Relaxed crystal structures

RaSbO3 (Fm-3m), relaxed in r2SCAN+rVV10:
{"group": "Fm-3m", "cell": {"a": 8.542}, "sites": [["Ra", "8c", 0.25, 0.25, 0.25], ["Sb", "4a", 0, 0, 0], ["Sb", "4b", 0.5, 0.5, 0.5], ["O", "24e", 0.236, 0, 0]]}

HgUO4 (R-3m), relaxed in r2SCAN+rVV10:
{"group": "R-3m", "cell": {"a": 3.807, "c": 18.52}, "sites": [["U", "3a", 0, 0, 0], ["Hg", "3b", 0, 0, 0.5], ["O", "6c", 0, 0, 0.1098], ["O", "6c", 0, 0, 0.3594]]}

USb2O6 (P-3m1), relaxed in r2SCAN+rVV10:
{"group": "P-3m1", "cell": {"a": 3.844, "c": 9.238}, "sites": [["Sb", "2d", "1/3", "2/3", 0.3456], ["U", "1a", 0, 0, 0], ["O", "2c", 0, 0, 0.2185], ["O", "2d", "1/3", "2/3", 0.0554], ["O", "2d", "1/3", "2/3", 0.5788]]}
